Relaxed structures: amorphous SiO2/HfO2 with an oxide layer of 50% Ho and 50% In

Each slab has the added oxide between SiO2 below and HfO2 above. Learned potentials melted, quenched and relaxed it. DFT then relaxed only its middle, for up to 12 steps.

A slab (Hf24Ho4In4O108Si24), relaxed in r2SCAN:
164
Lattice="10.5 0 0 0 10.5 0 0 0 29" pbc="T T F"
O 0.461 9.756 5.118
O 0.655 1.933 5.223
O 9.621 7.134 5.313
O 3.019 0.403 5.55
O 9.746 4.379 5.617
Si 1.363 0.512 5.727
Si 9.87 8.713 5.811
O 8.379 9.39 5.801
Si 10.28 2.947 6.208
O 5.738 10.232 6.23
Si 9.252 5.818 6.261
Si 4.124 10.233 6.608
O 8.962 2.128 6.746
O 7.651 5.815 6.666
O 4.944 6.432 6.744
O 3.642 8.702 6.668
Si 7.14 9.61 6.858
O 2.16 6.698 7.207
O 1.25 0.537 7.343
O 0.056 8.493 7.264
Si 3.674 7.267 7.379
O 0.745 3.134 7.523
Si 6.43 6.566 7.459
O 6.796 8.162 7.522
O 10.139 5.967 7.617
Si 0.728 7.141 7.859
O 7.773 0.113 7.972
O 4.055 0.388 8.101
Si 8.644 1.46 8.198
Si 0.999 1.764 8.38
O 10.067 1.324 9
O 6.143 5.999 8.98
O 3.961 7.389 8.974
O 2.275 1.938 9.308
O 7.822 2.371 9.304
O 0.93 7.28 9.428
Si 3.244 0.617 9.479
O 2.261 9.849 9.73
Si 4.912 6.445 9.934
O 4.052 5.137 10.41
O 10.209 9.652 10.669
O 3.966 1.001 10.899
Si 8.075 2.151 10.898
Si 0.884 6.972 10.988
Si 1.277 9.719 11.029
O 5.535 7.171 11.224
O 8.118 0.606 11.279
O 1.523 5.493 11.268
O 7.773 8.637 11.253
O 9.507 2.79 11.429
O 9.866 6.926 11.52
Si 2.979 4.801 11.582
O 1.633 8.251 11.701
Si 8.905 9.743 11.66
O 6.864 2.794 11.818
O 1.568 0.608 11.86
O 2.787 3.189 11.863
Si 2.905 1.556 12.048
Si 6.7 7.84 12.158
O 3.347 5.625 12.916
Si 9.196 6.412 12.901
O 7.588 6.609 12.863
Si 9.7 3.27 12.957
O 9.63 4.864 12.958
O 9.415 9.642 13.172
O 5.973 8.671 13.284
Si 6.867 2.564 13.439
O 3.291 1.197 13.581
O 8.474 2.677 13.835
O 0.428 3.024 13.993
O 6.355 1.234 14.119
O 10.02 6.914 14.196
O 6.204 3.827 14.286
In 4.851 5.406 14.317
Ho 1.362 5.319 14.485
O 1.905 9.394 14.746
Si 2.822 0.235 14.822
In 6.281 9.798 14.929
Ho 10.213 8.894 15.014
O 3.241 4.403 15.088
O 4.173 9.983 15.375
O 4.737 7.054 15.488
O 8.175 9.223 15.736
O 1.978 1.191 15.88
Hf 9.999 2.829 15.944
O 1.735 6.952 15.889
Hf 3.28 8.165 16.144
O 8.485 1.479 16.18
In 6.801 2.839 16.289
O 8.594 4.155 16.305
In 3.126 2.916 16.381
O 0.861 4.284 16.377
O 4.956 1.964 16.565
O 6.198 9.788 17.204
O 10.32 9.893 17.237
Hf 8.221 10.383 17.362
O 0.024 2.063 17.817
O 3.056 9.653 17.789
O 6.365 4.256 17.887
Ho 8.269 5.665 17.925
O 3.359 4.409 17.976
Ho 1.504 5.769 17.95
O 10.088 6.89 17.992
O 3.388 7.098 18.01
O 6.496 6.921 18.118
Hf 1.347 0.42 18.173
Hf 4.907 0.575 18.162
O 6.846 1.485 18.23
O 3.023 1.726 18.215
Hf 4.928 5.599 18.551
O 8.352 9.313 19.153
O 8.554 4.125 19.373
O 1.279 4.14 19.527
Hf 6.773 2.94 19.621
Hf 10.088 8.117 19.556
Hf 6.63 8.248 19.601
Hf 3.102 8.383 19.594
O 1.239 9.436 19.564
O 4.946 9.449 19.59
Hf 10.146 2.893 19.662
Hf 3.103 3.136 19.672
O 4.92 1.684 19.973
O 4.917 4.223 20.003
O 1.46 6.97 19.995
O 1.329 1.568 20.064
O 4.854 6.941 20.118
O 8.374 6.948 20.089
O 8.466 1.725 20.161
O 3.15 2.822 21.722
O 6.652 2.823 21.722
O 10.153 2.821 21.724
O 3.153 8.072 21.72
O 6.655 8.074 21.719
O 10.155 8.074 21.718
O 3.152 0.295 21.915
O 6.654 0.297 21.916
O 10.152 0.294 21.918
O 3.153 5.546 21.917
O 6.651 5.545 21.917
O 10.15 5.545 21.919
Hf 1.402 1.409 22.206
Hf 4.903 1.41 22.204
Hf 8.404 1.411 22.207
Hf 1.401 6.659 22.202
Hf 4.902 6.661 22.203
Hf 8.4 6.659 22.204
Hf 3.152 4.073 23.307
Hf 6.65 4.073 23.306
Hf 10.151 4.073 23.308
Hf 3.152 9.323 23.304
Hf 6.653 9.324 23.304
Hf 10.152 9.321 23.305
O 1.402 2.777 23.679
O 4.901 2.777 23.677
O 8.403 2.779 23.679
O 1.402 5.219 23.73
O 4.902 5.219 23.731
O 8.398 5.219 23.733
O 1.401 8.028 23.673
O 4.904 8.029 23.674
O 8.402 8.028 23.675
O 1.403 10.469 23.732
O 4.902 10.469 23.729
O 8.402 10.47 23.733

A slab (Hf24Ho4In4O108Si24), relaxed in r2SCAN:
164
Lattice="10.5 0 0 0 10.5 0 0 0 29" pbc="T T F"
O 3.448 8.718 5.108
O 6.03 9.548 5.238
O 0.634 7.739 5.263
O 8.596 8.468 5.596
O 4.009 0.845 5.704
Si 2.166 7.961 5.834
Si 4.506 9.771 5.819
O 7.993 0.663 5.869
O 9.42 3.087 5.988
Si 7.485 9.611 6.011
O 9.349 5.873 6.079
O 2.666 6.396 6.06
O 3.148 3.468 6.171
Si 9.773 7.464 6.152
O 10.472 0.589 6.254
Si 9.185 1.55 6.547
Si 3.411 1.947 6.767
Si 9.834 4.478 6.793
Si 2.521 4.906 6.768
O 0.948 4.583 6.942
O 1.863 9.152 6.948
Si 1.078 0.036 7.309
O 2.069 1.305 7.425
O 4.611 9.432 7.417
O 7.209 9.273 7.573
O 10.144 7.732 7.729
O 8.902 1.745 8.148
O 4.399 2.02 8.064
O 3.348 5.159 8.125
O 9.188 4.302 8.282
Si 5.838 8.989 8.371
O 0.243 10.16 8.649
O 5.655 7.423 8.76
O 6.684 3.145 8.869
Si 8.355 3.066 8.981
Si 10.236 8.664 9.092
Si 5.219 2.584 9.324
O 5.647 9.957 9.602
Si 3.445 4.924 9.736
O 3.323 7.766 9.806
O 8.877 8.967 9.926
O 3.964 3.396 10.042
Si 4.836 7.238 10.142
O 0.721 7.853 10.089
O 2.11 5.547 10.412
O 4.75 5.647 10.364
O 8.678 3.04 10.56
O 5.543 1.676 10.701
Si 2.062 7.199 10.702
Si 5.748 0.013 11.074
O 5.429 7.926 11.452
Si 8.581 9.349 11.497
O 7.201 10.259 11.662
Si 9.062 3.68 12.017
O 8.536 5.22 12.042
O 4.411 10.401 12.016
O 0.174 3.613 12.166
O 2.383 7.542 12.225
O 8.21 7.907 12.15
O 9.71 10.213 12.207
In 4.014 1.943 12.298
O 2.788 3.427 12.57
Si 8.455 6.554 12.96
Ho 4.215 8.183 13.108
O 8.451 2.806 13.255
Si 1.335 3.539 13.303
O 9.867 6.736 13.735
O 5.293 1.718 13.996
O 7.188 6.345 13.972
Ho 9.851 0.719 14.084
O 1.106 2.147 14.155
O 5.612 9.441 14.34
O 1.324 4.718 14.372
O 4.528 6.39 14.536
In 7.047 2.678 14.819
O 9.454 9.145 14.792
Si 4.954 0.322 14.852
Si 10.306 7.765 14.907
O 3.315 0.263 14.962
O 1.489 7.884 15.036
Si 6.057 6.081 15.111
O 8.065 0.961 15.272
O 6.184 4.474 15.601
Ho 2.608 5.765 15.624
In 2.2 2.106 15.998
Ho 7.43 9.386 15.953
O 3.449 3.792 16.097
O 0.714 0.482 16.193
O 6.269 7.244 16.25
In 2.155 9.457 16.231
O 5.664 0.488 16.278
O 9.859 7.147 16.303
Hf 4.823 3.91 17.63
O 3.731 5.981 17.568
O 3.618 1.809 17.7
O 3.735 9.188 17.665
O 8.958 9.41 17.73
O 9.098 2.26 17.936
O 1.129 2.408 17.914
O 1.123 5.617 17.899
O 6.149 2.343 18.026
O 1.059 9.013 18.023
O 6.338 9.193 18.017
O 9.044 5.51 18.093
Hf 10.236 0.513 18.17
O 6.102 5.488 18.179
Hf 10.237 7.29 18.226
Hf 5.212 7.359 18.166
Hf 5.079 0.452 18.255
Hf 10.246 3.93 18.486
O 3.616 3.925 19.271
Hf 2.512 5.714 19.407
Hf 2.484 2.141 19.456
Hf 7.637 2.242 19.509
Hf 7.609 5.569 19.545
Hf 2.494 9.113 19.509
Hf 7.765 9.237 19.502
O 3.67 7.445 19.632
O 8.829 7.5 19.625
O 3.617 0.346 19.74
O 8.865 0.461 19.728
O 1.072 0.483 19.789
O 6.342 0.465 19.911
O 8.907 3.852 19.942
O 1.123 7.339 19.927
O 6.349 7.406 19.902
O 1.158 3.94 19.978
O 6.425 3.886 20.061
O 2.266 2.174 21.616
O 7.516 2.164 21.616
O 2.269 5.662 21.61
O 7.518 5.666 21.613
O 2.268 9.165 21.615
O 7.519 9.16 21.616
O 4.991 2.163 21.809
O 10.239 2.168 21.807
O 4.993 5.663 21.806
O 10.242 5.666 21.803
O 4.993 9.163 21.807
O 10.244 9.169 21.809
Hf 0.857 0.419 22.099
Hf 6.107 0.413 22.1
Hf 0.86 3.917 22.097
Hf 6.108 3.915 22.099
Hf 0.86 7.415 22.094
Hf 6.111 7.413 22.099
Hf 3.523 2.165 23.198
Hf 8.773 2.166 23.2
Hf 3.524 5.663 23.195
Hf 8.776 5.664 23.197
Hf 3.524 9.162 23.197
Hf 8.774 9.164 23.198
O 2.23 0.421 23.569
O 4.67 0.412 23.622
O 7.48 0.414 23.569
O 9.921 0.417 23.625
O 2.231 3.921 23.572
O 4.673 3.914 23.623
O 7.482 3.918 23.569
O 9.924 3.916 23.622
O 2.232 7.414 23.566
O 4.673 7.413 23.623
O 7.483 7.415 23.573
O 9.924 7.414 23.619

A slab (Hf24Ho4In4O108Si24), relaxed in r2SCAN:
164
Lattice="10.5 0 0 0 10.5 0 0 0 29" pbc="T T F"
O 6.463 9.793 5.324
O 0.962 0.732 5.377
O 8.982 10.395 5.384
O 3.79 0.089 5.605
O 9.45 2.54 5.625
O 8.366 7.775 5.561
O 7.145 3.904 5.705
O 9.337 5.275 5.934
Si 7.912 9.303 5.903
Si 9.97 1.032 5.985
O 4.889 5.607 6.008
O 4.597 8.189 6.052
Si 2.286 0.317 6.241
O 4.737 3.018 6.248
Si 5.062 9.721 6.162
Si 8.681 3.822 6.272
Si 5.747 4.28 6.439
Si 9.066 6.73 6.616
Si 4.341 6.861 6.913
O 0.046 7.358 6.946
O 1.889 9.407 6.953
O 2.49 1.681 7.115
O 2.732 6.909 7.258
Si 3.699 2.698 7.437
Si 1.471 7.931 7.51
O 7.829 9.237 7.536
O 9.979 0.842 7.601
O 5.452 10.163 7.701
O 8.748 3.639 7.892
O 8.011 6.479 7.876
O 3.157 4.156 7.978
O 6.177 4.528 7.99
O 5.326 6.929 8.222
O 0.675 4.201 8.616
Si 6.609 5.971 8.597
Si 6.807 9.943 8.591
O 4.516 2.015 8.656
O 7.714 0.749 9.036
Si 9.345 0.753 9.079
Si 9.749 3.624 9.129
O 1.235 8.129 9.099
Si 2.171 4.222 9.256
O 9.761 2.153 9.836
O 10.015 10.009 9.805
O 6.456 9.181 9.924
Si 4.024 2.125 10.206
O 2.594 2.931 10.152
O 2.283 5.507 10.194
O 6.87 6.182 10.178
O 9.07 4.513 10.301
Si 0.601 8.929 10.369
O 3.754 0.753 10.983
O 5.177 2.917 11.043
In 8.899 6.474 11.082
O 1.798 9.636 11.178
O 10.278 7.921 11.321
In 6.082 7.885 11.352
Si 2.573 5.54 11.809
Si 2.626 0.23 12.048
O 4.15 5.132 11.976
In 8.395 3.544 12.061
O 2.246 7.016 12.268
Si 5.079 3.853 12.375
O 7.78 7.498 12.471
O 1.703 1.442 12.571
O 1.592 4.482 12.568
O 6.639 4.397 12.653
O 10.007 0.061 12.81
O 9.49 5.229 12.752
O 10.064 2.828 13.1
O 5.183 7.602 13.099
O 3.334 10.06 13.342
Si 0.308 1.27 13.438
Si 0.236 4.405 13.444
O 4.562 3.189 13.706
In 3.24 7.985 13.661
Ho 9.434 8.598 13.697
Ho 6.565 6.257 14.239
O 8.434 9.952 14.902
O 0.535 1.335 15.002
O 0.31 4.771 14.968
O 8.375 6.895 15.035
O 3.829 5.977 15.125
O 0.386 7.804 15.123
O 3.409 8.528 15.628
Ho 4.111 0.261 15.695
Hf 4.287 3.759 15.686
O 2.61 2.872 16.01
O 6.135 5.037 15.953
Hf 9.858 6.205 16.097
O 6.118 9.606 16.13
O 5.306 2.046 16.154
Si 3.603 7.044 16.323
Si 7.692 10.138 16.269
Hf 1.014 1.903 16.917
O 2.393 0.252 16.968
O 7.778 1.113 16.999
Ho 1.09 8.926 17.033
O 2.338 6.885 17.271
O 10.334 3.447 17.436
O 4.812 7.163 17.439
O 8.127 9.128 17.532
O 10.414 0.258 17.609
O 8.386 5.519 17.598
O 4.499 4.063 17.695
O 10.272 7.319 17.662
O 4.677 0.097 17.834
Hf 6.223 5.372 17.965
Hf 6.049 1.792 18.054
Hf 6.046 8.967 18.224
O 7.051 3.521 18.582
O 2.137 2.069 18.834
O 6.911 7.182 18.848
Hf 9.092 3.792 18.907
Hf 8.932 0.167 19.006
O 2.21 8.931 19.007
Hf 3.143 0.238 19.107
O 6.854 0.165 19.109
Hf 8.916 7.154 19.11
Hf 3.234 7.078 19.236
Hf 3.241 3.762 19.278
O 2.196 5.39 19.416
O 4.641 1.994 19.626
O 9.603 1.966 19.645
O 4.783 5.528 19.651
O 9.806 5.46 19.735
O 4.665 8.822 19.692
O 9.706 8.952 19.707
O 3.41 0.204 21.327
O 8.663 0.21 21.313
O 3.411 3.694 21.334
O 8.664 3.706 21.313
O 3.413 7.192 21.327
O 8.666 7.204 21.311
O 0.688 0.206 21.523
O 5.934 0.206 21.511
O 0.689 3.704 21.526
O 5.936 3.704 21.516
O 0.692 7.207 21.518
O 5.937 7.202 21.507
Hf 4.816 1.954 21.813
Hf 10.073 1.956 21.805
Hf 4.819 5.452 21.812
Hf 10.074 5.456 21.801
Hf 4.821 8.952 21.804
Hf 10.075 8.956 21.802
Hf 2.156 0.202 22.914
Hf 7.404 0.207 22.896
Hf 2.154 3.701 22.918
Hf 7.408 3.706 22.898
Hf 2.156 7.201 22.912
Hf 7.407 7.205 22.893
O 3.447 1.946 23.291
O 1.004 1.953 23.342
O 6.256 1.956 23.332
O 8.695 1.96 23.27
O 1.003 5.456 23.338
O 3.446 5.451 23.286
O 6.256 5.459 23.332
O 8.696 5.46 23.265
O 3.447 8.947 23.275
O 1.005 8.954 23.339
O 6.256 8.956 23.326
O 8.695 8.957 23.263

A slab (Hf24Ho4In4O108Si24), relaxed in r2SCAN:
164
Lattice="10.5 0 0 0 10.5 0 0 0 29" pbc="T T F"
O 3.967 4.629 5.151
O 3.258 1.998 5.387
O 1.226 3.705 5.443
O 4.621 7.228 5.484
Si 2.859 3.557 5.746
O 6.643 5.344 5.814
Si 5.016 5.669 5.898
O 6.356 9.007 6.149
O 9.648 1.973 6.215
O 9.304 4.615 6.194
O 3.869 9.921 6.203
O 8.404 7.239 6.252
Si 10.417 3.417 6.425
Si 4.815 8.59 6.418
O 8.76 9.915 6.376
Si 3.644 0.997 6.633
Si 8.084 5.656 6.579
Si 7.81 8.662 6.781
Si 8.967 0.831 7.164
O 5.014 1.647 7.222
O 2.965 3.715 7.358
O 4.716 5.544 7.476
O 7.546 1.38 7.722
O 2.458 1.23 7.775
O 0.539 3.223 7.944
O 4.599 8.04 7.948
O 2.336 6.853 8.132
O 8.011 5.58 8.208
Si 2.073 2.758 8.31
Si 6.07 1.26 8.369
Si 3.93 6.607 8.374
O 7.625 8.585 8.414
O 9.85 0.458 8.458
O 5.637 10.237 8.737
O 10.43 6.488 8.932
O 0.984 8.976 9.023
Si 1.227 7.402 9.19
Si 9.072 5.757 9.425
O 6.065 2.388 9.52
Si 6.519 9.049 9.506
Si 0.241 10.286 9.677
O 2.541 3.062 9.791
O 4.001 6.291 9.937
O 9.334 4.276 10.046
O 6.254 5.074 10.197
O 1.474 0.639 10.31
O 6.034 7.715 10.306
Si 6.077 3.539 10.643
O 8.362 6.627 10.584
O 1.732 7.281 10.732
O 7.023 9.925 10.766
Si 6.785 6.425 10.986
O 9.761 9.967 11.006
O 9.466 1.952 11.202
Si 3.092 3.571 11.181
Si 3.079 6.548 11.262
O 4.657 3.323 11.387
Si 8.971 3.462 11.394
O 2.64 5.021 11.587
O 7.328 3.321 11.663
In 2.643 0.461 11.934
Si 9.246 0.616 12.087
O 4.823 0.13 12.225
O 2.303 2.625 12.313
Si 6.422 10.169 12.253
O 3.794 7.271 12.456
O 6.731 6.191 12.579
O 7.702 0.599 12.747
O 9.519 4.127 12.739
O 6.335 8.922 13.299
O 10.181 0.625 13.41
O 2.351 9.759 13.531
In 7.891 4.908 13.734
In 4.204 8.825 13.694
Si 2.373 3.409 13.806
O 1.636 4.813 13.864
O 3.901 3.341 14.219
Ho 0.307 9.185 14.477
O 0.801 7.145 14.827
O 1.749 2.392 14.94
O 8.076 3.259 15.036
In 6.917 7.843 15.138
Ho 10.056 2.198 15.19
Si 1.013 5.601 15.162
O 8.733 8.836 15.317
O 7.48 5.926 15.473
O 4.788 0.787 15.599
O 10.216 4.703 15.572
O 4.988 8.581 15.627
Ho 6.761 1.793 15.808
Hf 3.582 2.35 15.983
O 8.684 0.896 16.125
O 0.63 10.354 16.216
O 5.212 3.45 16.32
O 2.045 5.343 16.422
Ho 8.478 4.575 16.967
Hf 8.572 9.686 17.148
Hf 4.761 9.954 17.182
O 3.044 0.699 17.378
O 6.66 0.171 17.451
O 10.345 2.898 17.532
O 7.052 8.189 17.466
O 3.179 8.625 17.728
O 7.027 2.81 17.788
O 3.132 3.272 17.832
O 10.233 8.597 17.882
Hf 1.486 9.738 17.883
Hf 1.23 4.46 18.002
Hf 5.353 4.226 18.134
O 9.953 5.545 18.259
O 7.027 5.366 18.46
O 4.597 6.028 18.532
O 8.74 0.452 18.956
O 4.898 0.645 19.107
Hf 6.667 7.2 19.139
Hf 6.908 1.462 19.227
O 1.716 5.97 19.237
O 1.349 0.655 19.271
Hf 3.19 1.772 19.253
Hf 10.138 1.903 19.3
Hf 10.348 7.176 19.299
Hf 3.276 7.283 19.272
O 4.992 3.103 19.74
O 1.415 3.159 19.746
O 1.501 8.441 19.745
O 8.481 2.901 19.845
O 8.473 7.914 19.776
O 5.039 8.303 19.765
O 3.247 1.855 21.407
O 6.744 1.857 21.405
O 10.243 1.854 21.402
O 3.247 7.105 21.405
O 6.74 7.105 21.407
O 10.245 7.104 21.403
O 3.248 4.382 21.598
O 6.742 4.383 21.599
O 10.247 4.38 21.598
O 3.248 9.631 21.599
O 6.743 9.633 21.597
O 10.245 9.632 21.598
Hf 1.497 3.266 21.885
Hf 4.995 3.265 21.89
Hf 8.494 3.266 21.887
Hf 1.495 8.517 21.884
Hf 4.996 8.515 21.888
Hf 8.494 8.517 21.887
Hf 3.248 0.601 22.989
Hf 6.746 0.602 22.989
Hf 10.246 0.604 22.987
Hf 3.247 5.851 22.989
Hf 6.744 5.851 22.991
Hf 10.247 5.852 22.986
O 1.492 1.897 23.359
O 4.999 1.895 23.365
O 8.497 1.896 23.362
O 1.498 4.704 23.413
O 4.994 4.701 23.42
O 8.495 4.702 23.413
O 1.493 7.146 23.356
O 4.995 7.144 23.363
O 8.497 7.143 23.357
O 1.498 9.956 23.411
O 4.996 9.953 23.416
O 8.494 9.954 23.413

A slab (Hf24Ho4In4O108Si24), relaxed in r2SCAN:
164
Lattice="10.5 0 0 0 10.5 0 0 0 30" pbc="T T F"
O 2.502 4.258 5.48
O 5.231 5.897 5.702
O 10.445 3.09 5.899
Si 3.899 4.96 6.13
O 7.493 2.953 6.324
O 7.966 6.501 6.359
Si 1.437 3.488 6.493
O 4.702 3.563 6.457
Si 9.06 3.06 6.839
Si 6.396 6.218 6.846
O 0.376 6.528 6.872
O 3.147 6.063 7.103
O 2.119 2.193 7.157
Si 6.14 3.351 7.207
Si 9.309 6.097 7.242
O 9.16 4.525 7.484
O 5.918 7.503 7.702
O 6.425 4.864 7.784
Si 1.668 5.991 7.793
O 9.197 1.808 7.872
O 1.319 4.409 7.853
O 5.834 2.175 8.276
O 5.696 10.062 8.441
O 3.481 0.656 8.522
Si 2.323 1.757 8.71
O 9.209 6.753 8.69
Si 5.029 0.92 8.941
Si 6.169 8.598 8.862
O 7.749 8.847 9.053
O 0.892 1.212 9.232
O 1.892 6.64 9.272
Si 9.854 1.72 9.355
Si 8.849 7.894 9.753
O 2.988 2.706 9.93
O 9.959 3.162 10.101
O 5.398 8.326 10.224
O 10.387 8.273 10.177
O 9.002 0.748 10.324
O 4.975 1.083 10.539
Si 0.817 6.951 10.482
O 10.377 5.65 10.814
Si 4.124 2.364 11.095
O 8.125 7.389 11.095
O 5.307 3.526 11.181
O 7.942 4.341 11.179
Si 9.586 4.293 11.18
O 4.617 6.287 11.576
Si 5.026 7.833 11.683
Si 8.444 0.783 11.859
O 7.215 1.856 11.926
Si 6.787 3.411 11.851
O 1.569 7.21 11.88
O 8.012 9.796 12.265
O 3.812 8.639 12.377
Si 7.904 8.18 12.513
O 3.584 2.047 12.581
O 10.046 3.993 12.734
O 6.285 7.919 12.766
Si 2.279 8.346 12.842
O 1.509 9.738 12.77
O 9.523 1.38 12.892
O 6.527 3.981 13.377
In 5.148 5.692 13.367
O 8.924 7.578 13.566
Si 10.04 2.654 13.765
O 3.601 4.529 14.021
In 2.101 0.607 14.113
O 1.026 2.3 14.221
Ho 0.112 6.38 14.225
In 4.585 2.588 14.342
O 2.128 7.565 14.269
O 4.168 0.556 14.825
O 9.046 3.105 14.979
O 6.125 5.943 15.08
O 1.249 4.755 15.316
Hf 7.319 4.353 15.455
Si 2.853 4.643 15.488
O 6.162 2.708 15.696
O 8.998 5.564 15.675
O 1.697 9.877 15.8
O 4.286 8.657 16.044
Si 4.766 10.214 16.108
O 6.424 10.173 16.075
O 3.436 3.27 16.165
O 0.326 7.403 16.159
O 3.322 6.012 16.276
Hf 2.317 8.016 16.426
O 9.011 9.411 16.8
O 0.287 1.66 16.905
Ho 0 3.727 16.896
In 5.319 6.73 16.923
O 7.209 7.752 16.935
Hf 9.15 6.984 17.139
Si 7.405 9.392 17.099
Hf 0.289 10.32 17.235
O 6.414 4.865 17.367
O 4.332 0.461 17.487
Ho 5.149 2.66 17.621
O 1.234 5.318 18.064
O 8.998 5.1 18.166
O 1.574 8.843 18.158
O 3.879 7.374 18.38
O 7.112 9.752 18.631
O 7.119 2.827 18.82
O 3.919 4.16 18.762
Hf 2.807 5.853 19.099
O 9.681 7.284 19.06
O 0.067 0.071 19.237
O 0.067 3.274 19.201
Hf 7.235 4.86 19.345
O 6.705 6.751 19.599
Ho 3.707 10.201 19.628
O 4.976 1.559 19.846
Hf 10.465 5.291 19.762
O 2.322 1.56 20.071
Hf 0.408 8.633 20.137
O 1.392 6.784 20.229
Hf 7.172 8.537 20.264
Hf 0.185 1.739 20.36
Hf 3.595 3.019 20.386
Hf 6.889 2.009 20.575
O 8.761 1.508 20.723
O 5.75 3.981 20.745
O 2.086 4.41 20.71
O 8.782 4.695 20.745
O 8.997 9.172 20.834
O 2.03 9.534 20.84
O 5.534 9.548 20.777
O 0.229 2.974 22.412
O 3.726 2.974 22.413
O 7.228 2.977 22.411
O 0.23 8.225 22.414
O 3.727 8.225 22.415
O 7.231 8.226 22.414
O 0.232 0.25 22.608
O 3.732 0.25 22.608
O 7.232 0.251 22.606
O 0.234 5.502 22.609
O 3.733 5.501 22.608
O 7.234 5.503 22.606
Hf 1.982 4.386 22.898
Hf 5.483 4.387 22.896
Hf 8.983 4.388 22.896
Hf 1.982 9.637 22.9
Hf 5.482 9.638 22.898
Hf 8.982 9.638 22.898
Hf 0.233 1.723 23.996
Hf 3.733 1.723 23.997
Hf 7.233 1.724 23.995
Hf 0.234 6.973 23.999
Hf 3.735 6.971 23.999
Hf 7.234 6.972 23.998
O 1.983 0.575 24.422
O 5.484 0.576 24.421
O 8.982 0.576 24.422
O 1.979 3.016 24.371
O 5.48 3.017 24.367
O 8.98 3.017 24.368
O 1.985 5.824 24.423
O 5.485 5.826 24.422
O 8.984 5.826 24.422
O 1.979 8.266 24.374
O 5.48 8.267 24.37
O 8.982 8.267 24.372

A slab (Hf24Ho4In4O108Si24), relaxed in r2SCAN:
164
Lattice="10.5 0 0 0 10.5 0 0 0 29" pbc="T T F"
O 4.016 4.548 5.299
O 1.372 5.433 5.418
O 9.2 5.596 5.37
O 5.059 8.904 5.379
O 6.581 5.103 5.505
O 3.246 7.139 5.478
O 7.426 7.683 5.544
O 7.062 10.428 5.617
O 5.934 2.507 5.662
O 8.515 2.015 5.766
O 2.529 9.743 5.757
O 0.161 3.307 5.938
Si 2.9 5.617 5.886
Si 5.436 4.038 5.97
Si 7.759 6.128 5.953
Si 3.629 8.592 6.05
Si 6.535 8.962 6.045
O 0.315 0.647 6.068
Si 0.003 4.905 6.092
Si 7.073 1.446 6.196
Si 9.963 1.967 6.468
Si 1.467 10.311 6.841
O 2.956 5.472 7.511
O 5.168 4.098 7.585
O 7.894 6.068 7.564
O 0.84 8.974 7.56
O 10.377 5.223 7.69
O 3.792 8.636 7.686
O 6.391 8.9 7.684
O 7.075 1.338 7.814
O 2.117 0.875 7.915
O 5.305 6.587 8.045
O 9.82 1.981 8.088
Si 4.356 5.309 8.309
O 4.625 1.343 8.394
Si 5.158 8.145 8.427
Si 9.157 5.873 8.543
Si 10.443 8.783 8.921
O 9.689 7.352 9.031
O 9.418 10.028 8.996
Si 3.189 1.186 9.067
Si 6.233 1.728 9.173
Si 9.233 1.11 9.355
O 6.358 3.339 9.632
O 8.732 4.823 9.706
O 4.15 5.43 9.933
O 7.776 1.352 9.975
O 2.872 2.381 10.087
O 5.128 7.985 10.062
O 3.155 10.342 10.127
O 0.885 8.923 10.26
Si 7.357 4.332 10.431
O 5.539 1.008 10.584
O 10.149 1.455 10.694
O 6.614 5.751 10.723
Si 5.164 6.446 10.739
Si 2.048 9.653 11.078
O 7.344 9.443 11.423
Si 6.269 0.104 11.696
Ho 3.735 1.742 11.877
O 7.775 3.627 11.864
O 1.582 0.448 12.022
Si 0.181 1.291 12.179
O 2.602 8.682 12.25
O 4.788 6.7 12.291
O 4.874 10.193 12.516
O 5.283 3.01 12.679
O 7.107 1.082 12.758
Si 6.84 2.742 12.833
O 0.545 2.674 12.967
O 9.797 8.007 13.123
Hf 8.419 9.311 13.084
O 9.766 0.444 13.257
Hf 4.329 8.319 13.273
O 6.561 8.61 13.828
O 2.884 2.075 13.941
Si 1.543 2.936 14.227
In 1.008 7.954 14.173
O 2.911 7.194 14.341
O 7.244 3.029 14.436
O 1.747 4.466 14.624
O 5.351 1.161 15.085
O 8.368 9.862 15.22
O 4.385 9.176 15.298
O 1.354 9.799 15.315
Si 6.019 2.606 15.433
Hf 6.289 9.829 15.396
Ho 3.381 5.439 15.458
In 10.122 0.5 15.586
Ho 3.143 0.601 15.568
O 1 2.188 15.62
O 4.871 3.72 15.766
O 0.009 7.39 16.058
O 6.506 7.92 16.662
In 8.644 8.048 16.724
O 6.669 2.273 16.933
O 3.225 7.1 17.2
O 9.781 1.82 17.38
O 3.059 1.954 17.406
O 2.892 4.497 17.45
O 6.029 10.202 17.395
O 10.014 4.378 17.52
Ho 1.331 8.505 17.456
O 9.909 9.696 17.454
O 3.121 9.835 17.537
Hf 1.175 3.067 17.669
Hf 4.752 8.482 17.69
Hf 4.738 3.339 17.909
Hf 8.253 3.279 17.923
O 6.511 4.472 17.872
O 8.579 6.923 18.521
Hf 3.014 5.879 19.001
O 1.209 6.918 18.967
Hf 9.886 0.438 19.052
Hf 6.514 0.492 19.143
Hf 2.995 0.608 19.092
O 1.171 1.72 19.111
Hf 10.113 5.696 19.091
In 6.728 6.092 19.112
O 4.872 7.012 19.079
O 4.872 1.759 19.169
O 8.096 1.796 19.234
O 1.285 4.386 19.47
O 4.454 4.432 19.537
O 4.737 9.673 19.536
O 1.236 9.762 19.483
O 8.418 4.463 19.585
O 8.184 9.771 19.563
O 2.985 0.379 21.197
O 6.487 0.378 21.195
O 9.984 0.379 21.2
O 2.986 5.627 21.185
O 6.488 5.628 21.185
O 9.986 5.627 21.184
O 2.986 3.098 21.384
O 6.483 3.099 21.385
O 9.984 3.1 21.386
O 2.986 8.353 21.389
O 6.484 8.352 21.388
O 9.986 8.352 21.39
Hf 1.236 4.213 21.666
Hf 4.735 4.213 21.668
Hf 8.234 4.214 21.667
Hf 1.236 9.467 21.681
Hf 4.736 9.465 21.679
Hf 8.235 9.466 21.68
Hf 2.985 1.63 22.779
Hf 6.484 1.628 22.778
Hf 9.983 1.631 22.78
Hf 2.985 6.875 22.771
Hf 6.484 6.875 22.771
Hf 9.984 6.874 22.771
O 1.235 5.579 23.141
O 4.736 5.579 23.142
O 8.238 5.58 23.141
O 1.236 0.333 23.156
O 4.739 0.331 23.153
O 8.233 0.333 23.156
O 1.235 2.775 23.196
O 4.733 2.773 23.199
O 8.233 2.775 23.197
O 1.235 8.019 23.2
O 4.734 8.019 23.201
O 8.233 8.02 23.2
